Relaxed point defects in WN4Si2 (R3m)

Each is one defect in a periodic cell, named by the atoms that it adds and removes. Nearby atoms may have rearranged, and its site needn't be the most stable one. Unless it was free, the lattice is the bulk crystal's, which may come from another functional.

W in place of one N atom (N47Si24W13, charge +2, atomic moments summing to 0.8 μB), loosely relaxed in r2SCAN+rVV10:
84
Lattice="8.654 -4.9964 0 0 9.9927 0 -2.8847 3.3309 10.0134" pbc="T T T"
N 5.771 -1.66 1.243
N 1.439 0.83 1.241
N 0.003 3.332 1.247
N 1.444 5.826 1.241
N 2.884 8.326 1.246
N 4.328 0.848 1.256
N 7.22 0.849 1.256
N 2.899 3.319 1.255
N 4.341 5.824 1.253
N 7.196 5.828 1.255
N -0.01 8.314 1.255
W 5.771 3.323 1.846
Si 5.772 -1.678 2.995
Si 1.454 0.837 2.993
Si 4.34 0.81 3.002
Si 7.203 0.81 3.002
Si 0.003 3.329 2.999
Si 2.876 3.35 3.002
Si 1.435 5.834 2.994
Si 4.306 5.827 3
Si 7.237 5.828 3
Si 0.014 8.347 3.001
Si 2.887 8.326 2.996
N 7.214 -2.507 3.503
N 2.893 0.003 3.502
N 5.773 -0.011 3.518
N 1.452 2.5 3.503
N 7.154 2.531 3.549
N 5.772 4.926 3.549
N -0.002 5 3.504
N 2.878 5 3.516
N 1.438 7.496 3.503
N 4.331 7.485 3.501
N 0.011 9.996 3.516
N 4.389 2.53 3.552
Si 5.772 3.329 4.38
N 5.774 3.328 6.241
N 5.772 -1.666 6.445
N 4.325 0.837 6.449
N 2.884 3.324 6.434
N -1.442 5.826 6.45
N 4.335 5.826 6.442
N -0.001 8.324 6.436
N 2.885 8.331 6.449
N -1.44 10.821 6.449
N 1.444 0.835 6.461
N -0.004 3.328 6.455
N 1.439 5.825 6.455
Si 4.329 -0.842 6.959
Si 5.769 1.595 6.996
Si 0.008 1.672 6.972
Si 2.877 1.662 6.98
Si -1.441 4.151 6.97
Si 1.433 4.16 6.958
Si 4.266 4.192 6.982
Si 0.005 6.659 6.971
Si 2.878 6.669 6.955
Si 5.774 6.673 6.968
Si -1.379 9.192 6.996
Si 1.449 9.163 6.961
N 4.367 -0.815 8.703
N -0.002 1.665 8.72
N 2.885 1.665 8.726
N 5.772 1.69 8.706
N 1.456 4.122 8.702
N 4.347 4.106 8.685
N -1.441 4.167 8.723
N -0.027 6.689 8.707
N 2.892 6.661 8.695
N 5.804 6.692 8.705
N -1.462 9.146 8.709
N 1.4 9.17 8.705
W 1.42 5.812 9.941
W 4.362 5.811 9.936
W 2.886 8.36 9.942
W 5.772 -1.663 9.987
W 1.439 0.839 9.989
W 4.329 0.842 9.988
W -0.002 3.325 9.988
W 2.887 3.326 9.987
W -1.443 5.827 9.99
W -2.88 8.32 9.994
W 0 8.325 9.989
W -1.436 10.826 9.988

W in place of one N atom (N47Si24W13, charge -2, atomic moments summing to 0.8 μB), loosely relaxed in r2SCAN+rVV10:
84
Lattice="8.654 -4.9964 0 0 9.9927 0 -2.8847 3.3309 10.0134" pbc="T T T"
W 4.338 -2.49 0.025
W 7.221 -2.498 0.002
W 2.884 0 0.026
W 5.769 5.005 0
W 1.448 7.488 0.002
W 0 9.98 0.021
N 5.765 3.326 1.199
N 5.783 -1.658 1.277
N 1.44 0.834 1.284
N 4.328 0.847 1.277
N 7.213 0.836 1.253
N -0.001 3.34 1.264
N 2.874 3.337 1.268
N 1.434 5.826 1.259
N 4.33 5.827 1.279
N 7.211 5.825 1.28
N -0.009 8.31 1.272
N 2.887 8.325 1.292
Si 5.766 3.331 2.864
Si 5.773 -1.673 3.013
Si 1.45 0.838 3.02
Si 4.331 0.825 3.013
Si 7.208 0.821 2.99
Si 0.001 3.333 3.003
Si 2.875 3.343 3.007
Si 1.432 5.834 2.996
Si 4.316 5.832 3.016
Si 7.224 5.831 3.015
Si 0.008 8.332 3.006
Si 2.887 8.327 3.028
N 7.219 -2.5 3.52
N 2.89 0.002 3.528
N 5.772 -0.007 3.512
N 1.442 2.504 3.519
N 4.343 2.512 3.487
N 7.194 2.504 3.483
N -0.005 4.998 3.507
N 2.871 5.006 3.511
N 5.771 4.972 3.49
N 1.44 7.494 3.52
N 4.331 7.492 3.527
N 0.01 9.993 3.52
W 5.795 3.316 5.355
N 5.769 -1.68 6.525
N 4.259 0.73 6.55
N 1.454 0.843 6.527
N 0.002 3.329 6.519
N 2.768 3.318 6.536
N -1.39 5.718 6.527
N 1.423 5.837 6.516
N 4.281 5.935 6.526
N 0.122 8.336 6.528
N 2.888 8.327 6.51
N -1.38 10.932 6.548
Si 5.772 1.659 6.896
Si 4.313 4.171 6.86
Si -1.437 9.159 6.902
Si 4.324 -0.876 7.028
Si 0.037 1.692 7.036
Si 2.902 1.672 7.011
Si -1.439 4.117 7.028
Si 1.405 4.181 7.02
Si 5.775 6.64 7.001
Si -0.04 6.684 6.985
Si 2.85 6.684 7.008
Si 1.485 9.182 7.021
N 5.765 1.652 8.725
N 4.314 4.167 8.708
N -1.433 9.17 8.727
N 4.337 -0.855 8.776
N 0.026 1.676 8.786
N 2.89 1.669 8.772
N -1.448 4.136 8.779
N 1.416 4.176 8.77
N -0.021 6.67 8.752
N 2.858 6.673 8.754
N 5.776 6.656 8.762
N 1.46 9.186 8.772
W 2.887 3.341 10.008
W 5.767 3.332 9.974
W -1.455 5.83 10.011
W 1.42 5.833 10.005
W 4.328 5.816 9.985
W -0.005 8.335 10.009
